Relaxed structures: MoSbS3

In MoSbS3, every Mo atom was replaced by V, Cr, W or Bi. Each began in the structure of MoSbS3, and the atoms and the lattice relaxed within its symmetry.

BiSbS3 (P3m1), relaxed in rev-vdW-DF2 (VASP):
{"group": "P3m1", "cell": {"a": 3.967, "c": 9.437}, "sites": [["Bi", "1a", 0, 0, 0.779], ["S", "1a", 0, 0, 0.3186], ["S", "1b", "1/3", "2/3", 0.6209], ["S", "1c", "2/3", "1/3", 0.9796], ["Sb", "1b", "1/3", "2/3", 0.1695]]}

BiSbS3 (P3m1), held on the lattice of MoSbS3, relaxed in rev-vdW-DF2 (VASP):
{"group": "P3m1", "cell": {"a": 3.957, "c": 7.754}, "sites": [["Bi", "1a", 0, 0, 0.7677], ["S", "1a", 0, 0, 0.3425], ["S", "1b", "1/3", "2/3", 0.5929], ["S", "1c", "2/3", "1/3", 0.9815], ["Sb", "1b", "1/3", "2/3", 0.1829]]}
